Relaxed structures: P42/mnm RuO2(101) on Pbcm TlF(001)

4 cells of RuO2(101) on 3 of TlF(001), with [10-1] along [010]; the film is strained by +1.5% and −1.6% in the plane and +0.1% along its normal. The learned potential PET-MAD placed the film on the substrate, for up to three pairs of terminations. DFT then relaxed up to 6 Å on each side of the interface, with the rest of the substrate held and the rest of the film rigid, and the same atoms of each slab alone.

The interface (48 F, 80 O, 40 Ru and 48 Tl atoms), relaxed in r2SCAN+rVV10:
216
Lattice="5.3555 0 0 0 18.1378 0 0 0 46.08" pbc="T T F"
Tl 5.35 1.529 7.101
Tl 2.669 4.522 7.112
Tl 5.35 7.575 7.101
Tl 2.669 10.568 7.112
Tl 5.35 13.621 7.101
Tl 2.669 16.614 7.112
F 2.926 2.143 7.224
F 0.242 3.913 7.225
F 2.926 8.188 7.224
F 0.242 9.959 7.225
F 2.926 14.234 7.224
F 0.242 16.005 7.225
F 5.071 2.135 9.611
F 2.39 3.912 9.617
F 5.071 8.181 9.611
F 2.39 9.958 9.617
F 5.071 14.227 9.611
F 2.39 16.004 9.617
Tl 2.598 1.449 9.672
Tl 5.27 4.594 9.679
Tl 2.598 7.495 9.672
Tl 5.27 10.64 9.679
Tl 2.598 13.541 9.672
Tl 5.27 16.686 9.679
Tl 0.07 1.437 12.23
F 3.015 2.188 12.23
F 0.337 3.858 12.23
Tl 2.748 4.609 12.23
Tl 0.07 7.483 12.23
F 3.015 8.234 12.23
F 0.337 9.904 12.23
Tl 2.748 10.655 12.23
Tl 0.07 13.529 12.23
F 3.015 14.28 12.23
F 0.337 15.95 12.23
Tl 2.748 16.701 12.23
Tl 2.608 1.437 14.752
F 5.018 2.188 14.752
F 2.341 3.858 14.752
Tl 5.286 4.609 14.752
Tl 2.608 7.483 14.752
F 5.018 8.234 14.752
F 2.341 9.904 14.752
Tl 5.286 10.655 14.752
Tl 2.608 13.529 14.752
F 5.018 14.28 14.752
F 2.341 15.95 14.752
Tl 5.286 16.701 14.752
Tl 0.07 1.437 17.274
F 3.015 2.188 17.274
F 0.337 3.858 17.274
Tl 2.748 4.609 17.274
Tl 0.07 7.483 17.274
F 3.015 8.234 17.274
F 0.337 9.904 17.274
Tl 2.748 10.655 17.274
Tl 0.07 13.529 17.274
F 3.015 14.28 17.274
F 0.337 15.95 17.274
Tl 2.748 16.701 17.274
Tl 2.608 1.437 19.796
F 5.018 2.188 19.796
F 2.341 3.858 19.796
Tl 5.286 4.609 19.796
Tl 2.608 7.483 19.796
F 5.018 8.234 19.796
F 2.341 9.904 19.796
Tl 5.286 10.655 19.796
Tl 2.608 13.529 19.796
F 5.018 14.28 19.796
F 2.341 15.95 19.796
Tl 5.286 16.701 19.796
Tl 0.076 7.365 22.207
F 3.031 8.158 22.239
F 0.35 16.038 22.245
Tl 2.753 16.825 22.204
Tl 0.022 1.51 22.322
Tl 2.699 4.543 22.323
F 0.335 9.79 22.318
F 3.01 14.401 22.322
F 2.961 2.177 22.378
F 0.282 3.875 22.377
Tl 2.682 10.517 22.394
Tl 0.002 13.679 22.398
F 5.016 7.497 24.677
F 2.336 16.723 24.676
Tl 2.394 7.161 24.91
Tl 5.069 17.059 24.91
Tl 2.375 1.534 25.673
Tl 5.053 4.547 25.671
Tl 4.987 9.525 25.764
Tl 2.307 14.697 25.763
F 5.009 1.127 26.192
F 2.333 4.958 26.192
F 2.302 9.532 26.176
F 4.979 14.689 26.176
O 1.099 2.904 27.346
O 3.777 3.183 27.347
O 3.823 7.787 27.33
O 1.145 16.437 27.331
O 1.118 7.416 27.353
O 1.12 11.931 27.384
O 3.798 12.294 27.384
O 3.796 16.808 27.353
Ru 4.979 1.937 28.096
Ru 2.301 4.15 28.096
Ru 5.008 6.567 28.103
Ru 2.301 8.682 28.067
Ru 4.993 11.095 28.091
Ru 2.315 13.13 28.092
Ru 4.979 15.543 28.067
Ru 2.331 17.658 28.103
O 0.696 0.516 28.835
O 3.376 0.998 28.849
O 0.699 5.089 28.849
O 3.373 5.572 28.835
O 0.692 9.6 28.847
O 3.366 10.103 28.845
O 0.688 14.121 28.845
O 3.37 14.625 28.847
O 4.799 2.757 29.839
O 2.121 3.329 29.839
O 2.123 7.859 29.825
O 4.801 16.365 29.825
O 4.779 7.304 29.882
O 4.793 11.844 29.877
O 2.115 12.381 29.877
O 2.101 16.921 29.882
Ru 3.18 1.908 30.606
Ru 0.502 4.18 30.606
Ru 3.179 6.438 30.608
Ru 0.516 8.715 30.602
Ru 3.192 10.963 30.615
Ru 0.514 13.261 30.615
Ru 3.194 15.51 30.602
Ru 0.501 17.787 30.608
O 4.249 0.494 31.383
O 1.569 1.059 31.383
O 4.247 5.028 31.382
O 1.571 5.592 31.383
O 4.257 9.567 31.389
O 1.578 10.115 31.39
O 4.255 14.11 31.39
O 1.579 14.658 31.39
O 3.015 2.771 32.385
O 0.337 3.317 32.385
O 3.01 7.304 32.388
O 0.341 7.85 32.391
O 3.017 11.836 32.395
O 0.339 12.389 32.395
O 3.018 16.375 32.391
O 0.333 16.921 32.388
Ru 1.405 1.91 33.159
Ru 4.082 4.176 33.158
Ru 1.405 6.444 33.159
Ru 4.082 8.71 33.158
Ru 1.405 10.979 33.159
Ru 4.082 13.245 33.158
Ru 1.405 15.513 33.159
Ru 4.082 17.779 33.158
O 2.483 0.503 33.933
O 5.172 1.054 33.93
O 2.483 5.037 33.933
O 5.172 5.589 33.93
O 2.483 9.572 33.933
O 5.172 10.123 33.93
O 2.483 14.106 33.933
O 5.172 14.658 33.93
O 1.236 2.765 34.93
O 3.912 3.323 34.928
O 1.236 7.299 34.93
O 3.912 7.858 34.928
O 1.236 11.834 34.93
O 3.912 12.392 34.928
O 1.236 16.368 34.93
O 3.912 16.927 34.928
Ru 4.988 1.932 35.714
Ru 2.308 4.159 35.713
Ru 4.988 6.467 35.714
Ru 2.308 8.694 35.713
Ru 4.988 11.001 35.714
Ru 2.308 13.228 35.713
Ru 4.988 15.536 35.714
Ru 2.308 17.763 35.713
O 0.701 0.496 36.456
O 3.379 1.058 36.457
O 0.701 5.031 36.456
O 3.379 5.592 36.457
O 0.701 9.565 36.456
O 3.379 10.127 36.457
O 0.701 14.1 36.456
O 3.379 14.661 36.457
O 4.826 2.802 37.485
O 2.148 3.286 37.484
O 4.826 7.336 37.485
O 2.148 7.82 37.484
O 4.826 11.871 37.485
O 2.148 12.355 37.484
O 4.826 16.405 37.485
O 2.148 16.889 37.484
Ru 3.19 1.8 38.221
Ru 0.512 4.287 38.217
Ru 3.19 6.334 38.221
Ru 0.512 8.821 38.217
Ru 3.19 10.869 38.221
Ru 0.512 13.355 38.217
Ru 3.19 15.403 38.221
Ru 0.512 17.89 38.217
O 4.372 0.576 38.945
O 1.692 0.986 38.947
O 4.372 5.11 38.945
O 1.692 5.52 38.947
O 4.372 9.645 38.945
O 1.692 10.054 38.947
O 4.372 14.179 38.945
O 1.692 14.589 38.947

The strained slab of P42/mnm RuO2(101) alone (80 O and 40 Ru atoms), relaxed in r2SCAN+rVV10:
120
Lattice="5.3555 0 0 0 18.1378 0 0 0 25.6" pbc="T T F"
O 1.17 2.842 7.023
O 3.849 3.247 7.023
O 1.171 7.376 7.023
O 3.849 7.782 7.023
O 1.171 11.911 7.023
O 3.849 12.316 7.023
O 1.17 16.445 7.023
O 3.849 16.851 7.024
Ru 5.032 2.024 7.749
Ru 2.354 4.065 7.748
Ru 5.032 6.558 7.749
Ru 2.354 8.599 7.748
Ru 5.032 11.093 7.748
Ru 2.354 13.133 7.748
Ru 5.032 15.627 7.749
Ru 2.354 17.668 7.748
O 0.7 0.528 8.477
O 3.378 1.026 8.477
O 0.7 5.063 8.477
O 3.378 5.56 8.477
O 0.7 9.597 8.477
O 3.378 10.095 8.477
O 0.701 14.132 8.477
O 3.377 14.63 8.477
O 4.796 2.771 9.504
O 2.118 3.318 9.504
O 4.796 7.306 9.504
O 2.118 7.852 9.504
O 4.796 11.84 9.504
O 2.118 12.387 9.504
O 4.796 16.374 9.504
O 2.118 16.921 9.504
Ru 3.196 1.897 10.246
Ru 0.518 4.192 10.246
Ru 3.196 6.431 10.246
Ru 0.518 8.727 10.246
Ru 3.196 10.965 10.246
Ru 0.518 13.261 10.246
Ru 3.196 15.5 10.247
Ru 0.518 17.796 10.246
O 4.261 0.498 11.027
O 1.583 1.056 11.028
O 4.261 5.032 11.027
O 1.583 5.59 11.028
O 4.26 9.567 11.027
O 1.583 10.125 11.028
O 4.261 14.101 11.027
O 1.583 14.659 11.027
O 3.025 2.769 12.031
O 0.347 3.319 12.031
O 3.025 7.304 12.031
O 0.347 7.854 12.031
O 3.025 11.838 12.031
O 0.347 12.388 12.031
O 3.025 16.373 12.031
O 0.347 16.923 12.031
Ru 1.415 1.91 12.801
Ru 4.092 4.177 12.799
Ru 1.415 6.445 12.801
Ru 4.092 8.711 12.799
Ru 1.415 10.979 12.801
Ru 4.092 13.246 12.799
Ru 1.415 15.514 12.801
Ru 4.092 17.78 12.799
O 2.493 0.504 13.575
O 5.182 1.055 13.571
O 2.493 5.038 13.575
O 5.182 5.59 13.571
O 2.493 9.572 13.575
O 5.182 10.124 13.571
O 2.493 14.107 13.575
O 5.182 14.659 13.571
O 1.245 2.766 14.571
O 3.921 3.324 14.569
O 1.245 7.3 14.571
O 3.921 7.859 14.569
O 1.245 11.835 14.571
O 3.921 12.393 14.569
O 1.245 16.369 14.571
O 3.921 16.928 14.569
Ru 4.997 1.933 15.355
Ru 2.317 4.16 15.354
Ru 4.997 6.468 15.355
Ru 2.317 8.695 15.354
Ru 4.997 11.002 15.355
Ru 2.317 13.229 15.354
Ru 4.997 15.537 15.355
Ru 2.317 17.764 15.354
O 0.71 0.497 16.098
O 3.388 1.059 16.098
O 0.71 5.032 16.098
O 3.388 5.593 16.098
O 0.71 9.566 16.098
O 3.388 10.128 16.098
O 0.71 14.101 16.098
O 3.388 14.662 16.098
O 4.836 2.803 17.126
O 2.157 3.287 17.126
O 4.836 7.337 17.126
O 2.157 7.821 17.126
O 4.836 11.871 17.126
O 2.157 12.356 17.126
O 4.836 16.406 17.126
O 2.157 16.89 17.126
Ru 3.199 1.801 17.863
Ru 0.521 4.287 17.859
Ru 3.199 6.335 17.863
Ru 0.521 8.822 17.859
Ru 3.199 10.87 17.863
Ru 0.521 13.356 17.859
Ru 3.199 15.404 17.863
Ru 0.521 17.891 17.859
O 4.381 0.577 18.586
O 1.702 0.986 18.589
O 4.381 5.111 18.586
O 1.702 5.521 18.589
O 4.381 9.646 18.586
O 1.702 10.055 18.589
O 4.381 14.18 18.586
O 1.702 14.59 18.589
